Relaxed structures from a DFT study of these cases:
- (dimethylamino)trimethylsilane adsorbed on Si0.5Ge0.5(100)-(2×1), with one H on each dimer atom
- the reaction Ge-H* + SiMe3(NMe2) → Ge-SiMe3* + HNMe2 (SiMe3(NMe2) = (dimethylamino)trimethylsilane) on Si0.5Ge0.5(100)-(2×1), with one H on each dimer atom
- the reaction Si-H* + SiMe3(NMe2) → Si-SiMe3* + HNMe2 (SiMe3(NMe2) = (dimethylamino)trimethylsilane) on Si0.5Ge0.5(100)-(2×1), with one H on each dimer atom
- the reaction Si-H* + SiMe3(NMe2) → Si-NMe2* + SiHMe3 (SiMe3(NMe2) = (dimethylamino)trimethylsilane) on Si0.5Ge0.5(100)-(2×1), with one H on each dimer atom

They can include metastable forms and reference structures, such as a clean host or a free molecule. Learned potentials proposed many of the starting structures, and made any amorphous part.

A slab (C5Ge28H39NSi29), relaxed in r2SCAN+rVV10 with the first 32 atoms held:
102
Lattice="11.0667 0 0 0 11.0667 0 0 0 30" pbc="T T F"
H 3.598 0.842 6.015
H 9.121 0.841 6.006
H 4.704 1.916 6.021
H 10.257 1.954 6.036
H 0.807 3.582 6.037
H 6.372 3.599 6.017
H 1.93 4.685 6.029
H 7.483 4.721 6.046
H 9.133 6.326 6.044
H 3.584 6.371 6
H 4.724 7.488 6.036
H 10.237 7.505 6.044
H 0.831 9.102 6.049
H 6.342 9.119 6.042
H 1.928 10.234 6.017
H 7.467 10.225 6.018
Ge 2.767 0 6.959
Ge 8.3 0 6.959
Si 0 2.767 6.959
Ge 5.533 2.767 6.959
Ge 2.767 5.533 6.959
Si 8.3 5.533 6.959
Si 0 8.3 6.959
Si 5.533 8.3 6.959
Si 1.383 1.383 8.343
Ge 6.917 1.383 8.343
Si 4.15 4.15 8.343
Ge 9.683 4.15 8.343
Si 1.383 6.917 8.343
Si 6.917 6.917 8.343
Ge 4.15 9.683 8.343
Ge 9.683 9.683 8.343
Si 2.724 2.807 9.675
Si 0.051 5.513 9.701
Ge 5.533 5.534 9.722
Ge 2.754 8.277 9.741
Si 8.258 8.303 9.689
Si 5.55 11.046 9.713
Ge 11.064 0.045 9.761
Ge 8.331 2.741 9.787
Ge 4.118 1.382 10.983
Ge 9.668 6.9 10.984
Si 1.367 4.129 11.135
Si 6.933 4.163 11.061
Si 1.396 9.7 11.055
Si 9.713 1.4 11.229
Ge 4.161 6.92 11.223
Ge 6.905 9.668 11.169
Ge 5.534 2.771 12.364
Si 8.282 5.546 12.354
Ge 11.055 8.322 12.363
Si 2.77 11.055 12.353
Si 0.034 2.767 12.579
Ge 2.727 5.492 12.617
Si 5.536 8.308 12.641
Ge 8.337 11.061 12.635
Si 1.458 1.288 13.812
Si 6.99 6.84 13.836
Si 4.081 9.778 13.84
Ge 6.826 1.438 13.937
Ge 4.228 4.077 13.943
Ge 9.631 4.241 13.852
Ge 1.285 6.984 13.935
Si 9.78 9.609 13.905
Si 4.99 0.459 15.116
Ge 3.253 2.179 15.139
Si 6.064 5.084 15.103
Si 10.518 6.053 15.139
Ge 8.796 7.788 15.115
Ge 2.26 8.883 15.12
Si 0.506 10.597 15.063
Ge 7.771 3.331 15.157
H 5.337 0.045 16.509
H 5.706 5.494 16.493
H 10.847 5.656 16.539
H 8.373 8.169 16.543
H 0.163 11.01 16.457
H 2.804 2.51 16.569
H 8.179 2.992 16.603
H 2.649 8.562 16.571
H 3.128 5.421 16.794
H 5.796 7.85 17.404
H 5.318 3.228 17.812
C 2.799 5.442 17.837
H 2.024 4.679 17.956
H 7.492 6.149 18.038
H 2.323 6.409 18.017
H 4.207 7.788 18.177
C 5.268 7.594 18.337
N 5.494 6.213 18.696
C 4.856 3.364 18.794
H 4.032 2.65 18.872
C 6.89 5.927 18.934
Si 4.207 5.104 19.025
H 5.625 8.286 19.113
H 7.039 4.875 19.176
H 5.593 3.089 19.552
H 7.3 6.53 19.756
C 3.541 5.264 20.769
H 3.145 6.267 20.949
H 2.732 4.552 20.956
H 4.322 5.081 21.51

A slab (C5Ge28H39NSi29), relaxed in r2SCAN+rVV10 with the first 32 atoms held:
102
Lattice="11.0667 0 0 0 11.0667 0 0 0 30" pbc="T T F"
H 3.598 0.842 6.015
H 9.121 0.841 6.006
H 4.704 1.916 6.021
H 10.257 1.954 6.036
H 0.807 3.582 6.037
H 6.372 3.599 6.017
H 1.93 4.685 6.029
H 7.483 4.721 6.046
H 9.133 6.326 6.044
H 3.584 6.371 6
H 4.724 7.488 6.036
H 10.237 7.505 6.044
H 0.831 9.102 6.049
H 6.342 9.119 6.042
H 1.928 10.234 6.017
H 7.467 10.225 6.018
Ge 2.767 0 6.959
Ge 8.3 0 6.959
Si 0 2.767 6.959
Ge 5.533 2.767 6.959
Ge 2.767 5.533 6.959
Si 8.3 5.533 6.959
Si 0 8.3 6.959
Si 5.533 8.3 6.959
Si 1.383 1.383 8.343
Ge 6.917 1.383 8.343
Si 4.15 4.15 8.343
Ge 9.683 4.15 8.343
Si 1.383 6.917 8.343
Si 6.917 6.917 8.343
Ge 4.15 9.683 8.343
Ge 9.683 9.683 8.343
Si 2.725 2.807 9.676
Si 0.049 5.513 9.703
Ge 5.534 5.533 9.721
Ge 2.754 8.278 9.74
Si 8.259 8.303 9.69
Si 5.551 11.046 9.714
Ge 11.064 0.045 9.761
Ge 8.333 2.739 9.785
Ge 4.121 1.383 10.984
Ge 9.666 6.901 10.988
Si 1.366 4.129 11.135
Si 6.934 4.16 11.057
Si 1.398 9.702 11.053
Si 9.714 1.398 11.23
Ge 4.163 6.921 11.22
Ge 6.907 9.668 11.171
Ge 5.54 2.771 12.365
Si 8.278 5.541 12.354
Ge 11.057 8.326 12.361
Si 2.771 11.056 12.353
Si 0.034 2.765 12.579
Ge 2.728 5.495 12.612
Si 5.537 8.306 12.64
Ge 8.342 11.059 12.64
Si 1.457 1.286 13.814
Si 6.991 6.839 13.838
Si 4.081 9.775 13.839
Ge 6.832 1.439 13.942
Ge 4.225 4.076 13.937
Ge 9.63 4.239 13.851
Ge 1.286 6.987 13.928
Si 9.782 9.603 13.911
Si 4.987 0.463 15.108
Ge 3.253 2.183 15.136
Si 6.06 5.079 15.105
Si 10.518 6.056 15.13
Ge 8.792 7.784 15.117
Ge 2.265 8.877 15.127
Si 0.511 10.594 15.067
Ge 7.776 3.331 15.164
H 5.32 0.056 16.504
H 5.704 5.486 16.497
H 10.86 5.658 16.53
H 8.369 8.169 16.546
H 0.179 11.02 16.458
H 2.828 2.524 16.574
H 8.182 3.004 16.61
H 2.665 8.54 16.574
H 8.406 10.725 16.787
H 6.01 8.027 17.348
H 10.642 8.554 17.846
C 8.379 11.046 17.833
H 7.409 0.449 18.012
H 9.138 0.756 17.96
H 7.739 6.327 17.989
H 6.042 9.593 18.168
C 6.258 8.532 18.295
N 7.646 8.324 18.644
C 10.477 9.024 18.82
C 7.953 6.933 18.884
H 0.103 9.865 18.901
Si 8.719 9.633 19.014
H 9.008 6.801 19.125
H 5.578 8.137 19.063
H 10.755 8.303 19.591
H 7.357 6.515 19.708
C 8.492 10.278 20.758
H 7.469 10.633 20.914
H 9.165 0.048 20.967
H 8.688 9.5 21.5

A slab (C5Ge28H39NSi29), relaxed in r2SCAN+rVV10 with the first 32 atoms held:
102
Lattice="11.0667 0 0 0 11.0667 0 0 0 30" pbc="T T F"
H 3.598 0.842 6.015
H 9.121 0.841 6.006
H 4.704 1.916 6.021
H 10.257 1.954 6.036
H 0.807 3.582 6.037
H 6.372 3.599 6.017
H 1.93 4.685 6.029
H 7.483 4.721 6.046
H 9.133 6.326 6.044
H 3.584 6.371 6
H 4.724 7.488 6.036
H 10.237 7.505 6.044
H 0.831 9.102 6.049
H 6.342 9.119 6.042
H 1.928 10.234 6.017
H 7.467 10.225 6.018
Ge 2.767 0 6.959
Ge 8.3 0 6.959
Si 0 2.767 6.959
Ge 5.533 2.767 6.959
Ge 2.767 5.533 6.959
Si 8.3 5.533 6.959
Si 0 8.3 6.959
Si 5.533 8.3 6.959
Si 1.383 1.383 8.343
Ge 6.917 1.383 8.343
Si 4.15 4.15 8.343
Ge 9.683 4.15 8.343
Si 1.383 6.917 8.343
Si 6.917 6.917 8.343
Ge 4.15 9.683 8.343
Ge 9.683 9.683 8.343
Si 2.725 2.808 9.673
Si 0.051 5.513 9.702
Ge 5.534 5.533 9.721
Ge 2.754 8.277 9.743
Si 8.258 8.303 9.687
Si 5.55 11.047 9.714
Ge 11.065 0.045 9.76
Ge 8.332 2.74 9.788
Ge 4.119 1.386 10.982
Ge 9.665 6.9 10.983
Si 1.37 4.129 11.134
Si 6.932 4.163 11.062
Si 1.395 9.701 11.057
Si 9.716 1.397 11.23
Ge 4.164 6.918 11.223
Ge 6.906 9.665 11.168
Ge 5.533 2.775 12.368
Si 8.282 5.545 12.355
Ge 11.051 8.322 12.361
Si 2.771 11.058 12.351
Si 0.04 2.766 12.576
Ge 2.73 5.492 12.619
Si 5.539 8.306 12.642
Ge 8.34 11.056 12.635
Si 1.461 1.289 13.815
Ge 9.638 4.24 13.845
Si 6.994 6.839 13.845
Si 4.079 9.775 13.833
Ge 6.828 1.434 13.932
Ge 1.29 6.993 13.927
Si 9.781 9.606 13.912
Ge 4.225 4.075 13.956
Si 4.994 0.452 15.111
Ge 3.257 2.173 15.149
Si 6.077 5.07 15.106
Si 10.529 6.049 15.132
Ge 8.803 7.781 15.126
Ge 2.27 8.881 15.124
Si 0.513 10.593 15.06
Ge 7.786 3.318 15.15
H 0.163 11.016 16.45
H 5.344 0.034 16.502
H 5.755 5.478 16.503
H 10.861 5.637 16.527
H 2.822 2.504 16.586
H 8.194 2.98 16.595
H 8.376 8.149 16.557
H 2.656 8.529 16.572
H 2.923 5.925 16.816
H 5.175 8.099 17.53
H 3.758 4.81 17.9
C 3 5.597 17.857
H 0.47 8.596 17.866
H 2.048 5.138 18.134
H 2.203 10.31 18.263
H 0.708 6.977 18.532
C 5.168 7.668 18.535
H 5.901 6.857 18.552
C 0.908 8.034 18.706
N 2.328 8.284 18.806
Si 3.482 7.004 18.994
C 2.623 9.677 19.059
H 3.699 9.849 19.082
H 5.521 8.432 19.232
H 0.369 8.338 19.615
H 2.199 10.026 20.011
C 3.543 6.343 20.747
H 4.267 5.529 20.843
H 2.569 5.956 21.055
H 3.827 7.125 21.456

A slab (C5Ge28H39NSi29), relaxed in r2SCAN+rVV10 with the first 32 atoms held:
102
Lattice="11.0667 0 0 0 11.0667 0 0 0 30" pbc="T T F"
H 3.598 0.842 6.015
H 9.121 0.841 6.006
H 4.704 1.916 6.021
H 10.257 1.954 6.036
H 0.807 3.582 6.037
H 6.372 3.599 6.017
H 1.93 4.685 6.029
H 7.483 4.721 6.046
H 9.133 6.326 6.044
H 3.584 6.371 6
H 4.724 7.488 6.036
H 10.237 7.505 6.044
H 0.831 9.102 6.049
H 6.342 9.119 6.042
H 1.928 10.234 6.017
H 7.467 10.225 6.018
Ge 2.767 0 6.959
Ge 8.3 0 6.959
Si 0 2.767 6.959
Ge 5.533 2.767 6.959
Ge 2.767 5.533 6.959
Si 8.3 5.533 6.959
Si 0 8.3 6.959
Si 5.533 8.3 6.959
Si 1.383 1.383 8.343
Ge 6.917 1.383 8.343
Si 4.15 4.15 8.343
Ge 9.683 4.15 8.343
Si 1.383 6.917 8.343
Si 6.917 6.917 8.343
Ge 4.15 9.683 8.343
Ge 9.683 9.683 8.343
Si 2.724 2.808 9.673
Si 0.05 5.512 9.703
Ge 5.533 5.534 9.72
Ge 2.753 8.278 9.743
Si 8.258 8.303 9.687
Si 5.55 11.047 9.715
Ge 11.065 0.044 9.76
Ge 8.332 2.74 9.788
Ge 4.117 1.386 10.983
Ge 9.663 6.9 10.984
Si 1.369 4.127 11.135
Si 6.931 4.164 11.059
Si 1.395 9.701 11.058
Si 9.716 1.397 11.229
Ge 4.163 6.918 11.223
Ge 6.907 9.665 11.169
Ge 5.532 2.778 12.365
Si 8.278 5.544 12.355
Ge 11.049 8.323 12.362
Si 2.771 11.059 12.353
Si 0.039 2.762 12.579
Ge 2.728 5.491 12.617
Si 5.538 8.305 12.641
Ge 8.343 11.056 12.635
Si 1.46 1.285 13.823
Ge 9.634 4.238 13.843
Si 6.991 6.839 13.846
Si 4.081 9.775 13.832
Ge 6.829 1.437 13.925
Ge 1.288 6.99 13.924
Si 9.782 9.606 13.916
Ge 4.223 4.075 13.955
Si 4.998 0.455 15.104
Si 6.072 5.071 15.109
Si 10.525 6.047 15.128
Ge 8.8 7.78 15.125
Ge 2.274 8.874 15.122
Si 0.517 10.585 15.07
Ge 3.259 2.172 15.15
Ge 7.782 3.319 15.151
H 5.361 0.046 16.494
H 5.746 5.475 16.508
H 10.852 5.633 16.523
H 0.172 10.997 16.465
H 2.835 2.502 16.59
H 8.19 2.979 16.595
H 8.375 8.146 16.557
H 2.673 8.509 16.563
H 2.649 5.916 16.788
H 5.062 8.599 17.36
C 2.684 5.584 17.83
H 0.426 8.07 17.872
H 1.926 4.806 17.955
H 3.655 5.112 17.997
H 3.365 10.307 18.052
H 5.023 7.021 18.156
C 4.815 8.081 18.3
N 3.43 8.294 18.658
C 0.598 7.604 18.846
H 10.969 6.766 18.938
C 3.137 9.683 18.93
Si 2.354 6.986 19.026
H 5.502 8.459 19.07
H 2.082 9.82 19.164
H 0.33 8.33 19.617
H 3.73 10.074 19.769
C 2.587 6.329 20.765
H 3.608 5.97 20.914
H 1.911 5.494 20.972
H 2.397 7.103 21.512

A slab (C5Ge28H39NSi29), relaxed in r2SCAN+rVV10 with the first 32 atoms held:
102
Lattice="11.0667 0 0 0 11.0667 0 0 0 30" pbc="T T F"
H 3.598 0.842 6.015
H 9.121 0.841 6.006
H 4.704 1.916 6.021
H 10.257 1.954 6.036
H 0.807 3.582 6.037
H 6.372 3.599 6.017
H 1.93 4.685 6.029
H 7.483 4.721 6.046
H 9.133 6.326 6.044
H 3.584 6.371 6
H 4.724 7.488 6.036
H 10.237 7.505 6.044
H 0.831 9.102 6.049
H 6.342 9.119 6.042
H 1.928 10.234 6.017
H 7.467 10.225 6.018
Ge 2.767 0 6.959
Ge 8.3 0 6.959
Si 0 2.767 6.959
Ge 5.533 2.767 6.959
Ge 2.767 5.533 6.959
Si 8.3 5.533 6.959
Si 0 8.3 6.959
Si 5.533 8.3 6.959
Si 1.383 1.383 8.343
Ge 6.917 1.383 8.343
Si 4.15 4.15 8.343
Ge 9.683 4.15 8.343
Si 1.383 6.917 8.343
Si 6.917 6.917 8.343
Ge 4.15 9.683 8.343
Ge 9.683 9.683 8.343
Si 2.725 2.807 9.675
Si 0.05 5.513 9.701
Ge 5.533 5.534 9.722
Ge 2.752 8.28 9.742
Si 8.257 8.304 9.689
Si 5.55 11.047 9.713
Ge 11.063 0.046 9.762
Ge 8.333 2.739 9.786
Ge 4.12 1.383 10.983
Ge 9.665 6.899 10.984
Si 1.365 4.128 11.134
Si 6.934 4.161 11.058
Si 1.394 9.703 11.058
Si 9.713 1.398 11.232
Ge 4.161 6.922 11.221
Ge 6.905 9.669 11.17
Ge 5.539 2.771 12.364
Si 8.28 5.542 12.353
Ge 11.05 8.323 12.363
Si 2.77 11.059 12.355
Si 0.035 2.766 12.58
Ge 2.725 5.495 12.612
Si 5.535 8.31 12.64
Ge 8.338 11.059 12.64
Si 1.458 1.289 13.817
Si 6.989 6.841 13.834
Si 4.079 9.779 13.84
Ge 6.826 1.436 13.943
Ge 4.225 4.079 13.936
Ge 9.632 4.24 13.853
Ge 1.285 6.987 13.93
Si 9.782 9.608 13.911
Si 4.986 0.46 15.117
Ge 3.256 2.186 15.138
Si 6.059 5.084 15.102
Si 10.522 6.052 15.138
Ge 8.794 7.781 15.115
Ge 2.26 8.882 15.123
Si 0.509 10.597 15.066
Ge 7.769 3.334 15.154
H 5.325 0.048 16.511
H 5.715 5.496 16.496
H 10.859 5.653 16.537
H 8.348 8.137 16.54
H 0.154 11.003 16.458
H 2.835 2.545 16.573
H 8.167 3.016 16.604
H 2.657 8.543 16.57
H 8.653 10.998 16.797
H 0.271 2.287 17.335
H 10.839 8.764 17.826
C 8.328 11.004 17.841
H 1.961 0.567 17.997
H 7.849 0.9 18.035
H 7.557 10.236 17.953
H 9.763 2.265 18.138
C 10.824 2.06 18.283
N 11.037 0.685 18.672
C 10.371 8.911 18.803
C 1.364 0.387 18.905
H 9.539 8.206 18.88
H 0.139 2.764 19.036
Si 9.741 10.66 19.021
H 1.5 10.409 19.185
H 0.033 8.633 19.568
H 1.792 1.013 19.701
C 9.087 10.844 20.768
H 8.706 0.786 20.941
H 8.27 10.144 20.965
H 9.871 10.657 21.506

A slab (C5Ge28H39NSi29), relaxed in r2SCAN+rVV10 with the first 32 atoms held:
102
Lattice="11.0667 0 0 0 11.0667 0 0 0 30" pbc="T T F"
H 3.598 0.842 6.015
H 9.121 0.841 6.006
H 4.704 1.916 6.021
H 10.257 1.954 6.036
H 0.807 3.582 6.037
H 6.372 3.599 6.017
H 1.93 4.685 6.029
H 7.483 4.721 6.046
H 9.133 6.326 6.044
H 3.584 6.371 6
H 4.724 7.488 6.036
H 10.237 7.505 6.044
H 0.831 9.102 6.049
H 6.342 9.119 6.042
H 1.928 10.234 6.017
H 7.467 10.225 6.018
Ge 2.767 0 6.959
Ge 8.3 0 6.959
Si 0 2.767 6.959
Ge 5.533 2.767 6.959
Ge 2.767 5.533 6.959
Si 8.3 5.533 6.959
Si 0 8.3 6.959
Si 5.533 8.3 6.959
Si 1.383 1.383 8.343
Ge 6.917 1.383 8.343
Si 4.15 4.15 8.343
Ge 9.683 4.15 8.343
Si 1.383 6.917 8.343
Si 6.917 6.917 8.343
Ge 4.15 9.683 8.343
Ge 9.683 9.683 8.343
Si 2.724 2.806 9.676
Si 0.049 5.513 9.703
Ge 5.533 5.534 9.721
Ge 2.755 8.278 9.739
Si 8.258 8.303 9.69
Si 5.55 11.046 9.714
Ge 11.064 0.046 9.76
Ge 8.333 2.74 9.785
Ge 4.119 1.383 10.986
Ge 9.665 6.9 10.989
Si 1.366 4.129 11.135
Si 6.934 4.162 11.058
Si 1.399 9.702 11.052
Si 9.714 1.399 11.229
Ge 4.162 6.921 11.221
Ge 6.904 9.667 11.172
Ge 5.537 2.774 12.363
Si 8.278 5.541 12.357
Ge 11.056 8.328 12.358
Si 2.77 11.055 12.356
Si 0.033 2.766 12.579
Ge 2.727 5.496 12.614
Si 5.535 8.305 12.644
Ge 8.34 11.06 12.636
Si 1.456 1.288 13.816
Si 6.991 6.839 13.842
Si 4.079 9.774 13.845
Ge 6.829 1.439 13.936
Ge 4.226 4.079 13.94
Ge 9.631 4.239 13.855
Ge 1.283 6.989 13.927
Si 9.78 9.606 13.905
Si 4.987 0.465 15.107
Ge 3.252 2.185 15.137
Si 6.062 5.077 15.111
Si 10.515 6.06 15.131
Ge 8.793 7.791 15.116
Ge 2.259 8.878 15.13
Si 0.506 10.596 15.067
Ge 7.775 3.325 15.165
H 5.326 0.067 16.504
H 5.707 5.48 16.504
H 10.855 5.664 16.531
H 8.359 8.167 16.544
H 0.167 11.021 16.458
H 2.827 2.525 16.575
H 8.18 2.983 16.61
H 2.651 8.54 16.577
H 5.817 8.209 16.996
H 8.58 10.589 17.176
H 10.306 8.902 17.813
H 8.063 6.017 17.979
C 5.58 8.284 18.061
H 7.054 10.606 18.069
H 5.121 9.259 18.234
C 8.121 10.405 18.161
H 4.821 7.529 18.285
N 8.358 9.047 18.595
C 9.763 8.758 18.76
H 8.547 0.072 18.86
C 7.676 6.231 18.979
H 9.916 7.724 19.072
Si 7.086 7.999 19.136
H 6.842 5.549 19.163
H 10.234 9.416 19.505
H 8.457 5.985 19.702
C 6.604 8.319 20.918
H 6.274 9.353 21.054
H 5.786 7.668 21.238
H 7.447 8.15 21.592

A slab (C3Ge28H32Si29), relaxed in r2SCAN+rVV10 with the first 32 atoms held:
92
Lattice="11.0667 0 0 0 11.0667 0 0 0 30" pbc="T T F"
H 3.598 0.842 6.015
H 9.121 0.841 6.005
H 4.704 1.916 6.021
H 10.257 1.954 6.036
H 0.807 3.582 6.037
H 6.372 3.599 6.017
H 1.93 4.685 6.029
H 7.483 4.721 6.046
H 9.133 6.326 6.044
H 3.584 6.371 6
H 4.724 7.489 6.036
H 10.237 7.505 6.044
H 0.831 9.102 6.049
H 6.342 9.119 6.042
H 1.928 10.234 6.017
H 7.467 10.225 6.018
Ge 2.767 0 6.959
Ge 8.3 0 6.959
Si 0 2.767 6.959
Ge 5.533 2.767 6.959
Ge 2.767 5.533 6.959
Si 8.3 5.533 6.959
Si 0 8.3 6.959
Si 5.533 8.3 6.959
Si 1.383 1.383 8.343
Ge 6.917 1.383 8.343
Si 4.15 4.15 8.343
Ge 9.683 4.15 8.343
Si 1.383 6.917 8.343
Si 6.917 6.917 8.343
Ge 4.15 9.683 8.343
Ge 9.683 9.683 8.343
Si 2.725 2.806 9.676
Si 0.051 5.51 9.703
Ge 5.535 5.531 9.72
Ge 2.754 8.278 9.741
Si 8.258 8.305 9.687
Si 5.549 11.047 9.715
Ge 11.062 0.049 9.759
Ge 8.332 2.741 9.787
Ge 4.12 1.386 10.989
Ge 9.662 6.897 10.981
Si 1.394 9.705 11.049
Si 1.365 4.122 11.137
Si 6.934 4.162 11.063
Si 9.715 1.401 11.232
Ge 4.164 6.917 11.217
Ge 6.909 9.669 11.17
Ge 11.051 8.325 12.349
Ge 5.542 2.772 12.373
Si 8.281 5.544 12.358
Si 2.764 11.058 12.354
Ge 8.338 0.001 12.64
Si 0.032 2.766 12.592
Ge 2.734 5.484 12.608
Si 5.54 8.303 12.634
Si 1.455 1.283 13.832
Si 6.986 6.834 13.842
Si 4.086 9.775 13.822
Ge 4.23 4.074 13.949
Ge 9.614 4.234 13.861
Ge 1.288 6.983 13.905
Si 9.781 9.607 13.9
Ge 6.845 1.457 13.953
Si 4.997 0.451 15.1
Ge 3.262 2.174 15.147
Si 6.076 5.065 15.113
Si 10.521 6.066 15.113
Ge 8.793 7.789 15.108
Ge 2.28 8.859 15.104
Si 0.522 10.561 15.061
Ge 7.799 3.317 15.243
H 5.315 0.008 16.489
H 5.704 5.507 16.492
H 10.873 5.725 16.522
H 8.38 8.159 16.543
H 0.184 10.922 16.47
H 10.775 2.051 16.627
H 2.84 2.511 16.587
H 2.672 8.518 16.552
H 10.901 3.672 17.308
H 8.075 0.4 17.368
C 10.429 2.697 17.435
Si 8.563 2.837 17.466
C 7.812 1.221 18.039
H 6.723 1.275 18.086
H 8.44 5.2 18.225
H 10.788 2.268 18.376
C 8.049 4.246 18.586
H 6.963 4.334 18.653
H 8.182 0.97 19.037
H 8.439 4.086 19.596

A slab (C3Ge28H32Si29), relaxed in r2SCAN+rVV10 with the first 32 atoms held:
92
Lattice="11.0667 0 0 0 11.0667 0 0 0 30" pbc="T T F"
H 3.598 0.842 6.015
H 9.121 0.841 6.005
H 4.704 1.916 6.021
H 10.257 1.954 6.036
H 0.807 3.582 6.037
H 6.372 3.599 6.016
H 1.93 4.685 6.029
H 7.483 4.721 6.046
H 9.133 6.326 6.044
H 3.584 6.371 6
H 4.724 7.488 6.036
H 10.237 7.505 6.044
H 0.831 9.102 6.049
H 6.342 9.119 6.042
H 1.928 10.234 6.016
H 7.467 10.225 6.018
Ge 2.767 0 6.959
Ge 8.3 0 6.959
Si 0 2.767 6.959
Ge 5.533 2.767 6.959
Ge 2.767 5.533 6.959
Si 8.3 5.533 6.959
Si 0 8.3 6.959
Si 5.533 8.3 6.959
Si 1.383 1.383 8.343
Ge 6.917 1.383 8.343
Si 4.15 4.15 8.343
Ge 9.683 4.15 8.343
Si 1.383 6.917 8.343
Si 6.917 6.917 8.343
Ge 4.15 9.683 8.343
Ge 9.683 9.683 8.343
Si 2.725 2.806 9.675
Si 0.051 5.511 9.704
Ge 5.535 5.532 9.72
Ge 2.754 8.278 9.741
Si 8.258 8.303 9.688
Si 5.55 11.046 9.716
Ge 11.061 0.05 9.758
Ge 8.332 2.741 9.787
Ge 4.119 1.386 10.986
Ge 9.662 6.897 10.985
Si 1.393 9.706 11.047
Si 1.369 4.124 11.138
Si 6.934 4.163 11.061
Si 9.714 1.401 11.231
Ge 4.164 6.917 11.218
Ge 6.908 9.665 11.172
Si 2.764 11.058 12.35
Ge 5.539 2.774 12.368
Si 8.28 5.54 12.361
Ge 11.051 8.329 12.35
Ge 8.336 -0.001 12.637
Si 0.032 2.768 12.586
Ge 2.738 5.487 12.612
Si 5.54 8.298 12.639
Si 1.456 1.286 13.823
Si 6.987 6.828 13.85
Si 4.081 9.773 13.821
Ge 6.841 1.456 13.942
Ge 9.617 4.23 13.861
Ge 1.289 6.988 13.905
Si 9.78 9.612 13.903
Ge 4.238 4.077 13.953
Si 4.992 0.455 15.09
Ge 3.259 2.177 15.139
Si 6.09 5.053 15.128
Si 10.524 6.066 15.11
Ge 8.796 7.789 15.108
Ge 2.273 8.867 15.108
Si 0.518 10.576 15.063
Ge 7.812 3.296 15.244
H 5.297 0.016 16.483
H 5.719 5.491 16.508
H 10.88 5.732 16.519
H 8.384 8.157 16.544
H 0.182 10.961 16.466
H 10.94 2.353 16.592
H 2.837 2.509 16.581
H 2.669 8.526 16.554
H 8.541 0.185 16.834
Si 8.597 2.607 17.41
C 10.46 2.79 17.47
H 10.764 3.835 17.532
H 7.079 0.65 17.706
C 8.157 0.804 17.65
H 10.851 2.269 18.35
H 8.602 0.437 18.581
H 8.027 4.724 18.579
H 6.703 3.566 18.707
C 7.79 3.668 18.724
H 8.141 3.378 19.719

A slab (C3Ge28H32Si29), relaxed in r2SCAN+rVV10 with the first 32 atoms held:
92
Lattice="11.0667 0 0 0 11.0667 0 0 0 30" pbc="T T F"
H 3.598 0.842 6.015
H 9.121 0.841 6.006
H 4.704 1.916 6.021
H 10.257 1.954 6.036
H 0.807 3.582 6.037
H 6.372 3.599 6.017
H 1.93 4.685 6.029
H 7.483 4.721 6.046
H 9.133 6.326 6.044
H 3.584 6.371 6
H 4.724 7.488 6.036
H 10.237 7.505 6.044
H 0.831 9.102 6.049
H 6.342 9.119 6.042
H 1.928 10.234 6.017
H 7.467 10.225 6.018
Ge 2.767 0 6.959
Ge 8.3 0 6.959
Si 0 2.767 6.959
Ge 5.533 2.767 6.959
Ge 2.767 5.533 6.959
Si 8.3 5.533 6.959
Si 0 8.3 6.959
Si 5.533 8.3 6.959
Si 1.383 1.383 8.343
Ge 6.917 1.383 8.343
Si 4.15 4.15 8.343
Ge 9.683 4.15 8.343
Si 1.383 6.917 8.343
Si 6.917 6.917 8.343
Ge 4.15 9.683 8.343
Ge 9.683 9.683 8.343
Si 2.721 2.809 9.674
Si 0.049 5.513 9.704
Ge 5.531 5.534 9.72
Ge 2.753 8.279 9.743
Si 8.261 8.301 9.689
Si 5.55 11.046 9.714
Ge -0.001 0.045 9.761
Ge 8.335 2.74 9.787
Ge 4.114 1.384 10.979
Ge 9.667 6.9 10.991
Si 1.364 4.127 11.139
Si 6.935 4.165 11.054
Si 1.395 9.7 11.06
Si 9.722 1.402 11.231
Ge 4.158 6.916 11.222
Ge 6.909 9.666 11.166
Ge 5.535 2.775 12.35
Si 8.278 5.543 12.357
Ge 11.058 8.318 12.371
Si 2.766 11.062 12.355
Si 0.036 2.769 12.594
Ge 2.719 5.494 12.621
Si 5.539 8.302 12.632
Ge 8.35 11.056 12.627
Si 1.464 1.291 13.836
Si 6.99 6.842 13.839
Si 4.082 9.769 13.821
Ge 6.833 1.434 13.908
Ge 4.228 4.074 13.934
Ge 9.633 4.256 13.862
Si 9.786 9.609 13.912
Ge 1.268 6.971 13.953
Si 5.017 0.438 15.087
Ge 3.297 2.161 15.135
Ge 7.76 3.324 15.138
Si 6.059 5.081 15.1
Ge 8.802 7.783 15.116
Ge 2.273 8.874 15.116
Si 0.515 10.589 15.076
Si 10.522 6.036 15.211
H 5.369 0.03 16.48
H 5.715 5.483 16.498
H 8.344 8.185 16.528
H 0.173 10.994 16.473
H 2.937 2.488 16.592
H 8.105 2.966 16.594
H 2.704 8.572 16.56
H 0.869 3.154 16.678
H 10.252 2.93 17.15
C 0.11 3.452 17.402
Si 10.935 5.309 17.422
H 2.282 5.92 17.47
H 8.533 5.311 18.083
C 1.41 6.137 18.09
H 1.298 7.222 18.138
H 0.438 3.103 18.386
C 9.454 5.739 18.487
H 9.313 6.818 18.565
H 1.619 5.775 19.102
H 9.593 5.341 19.496
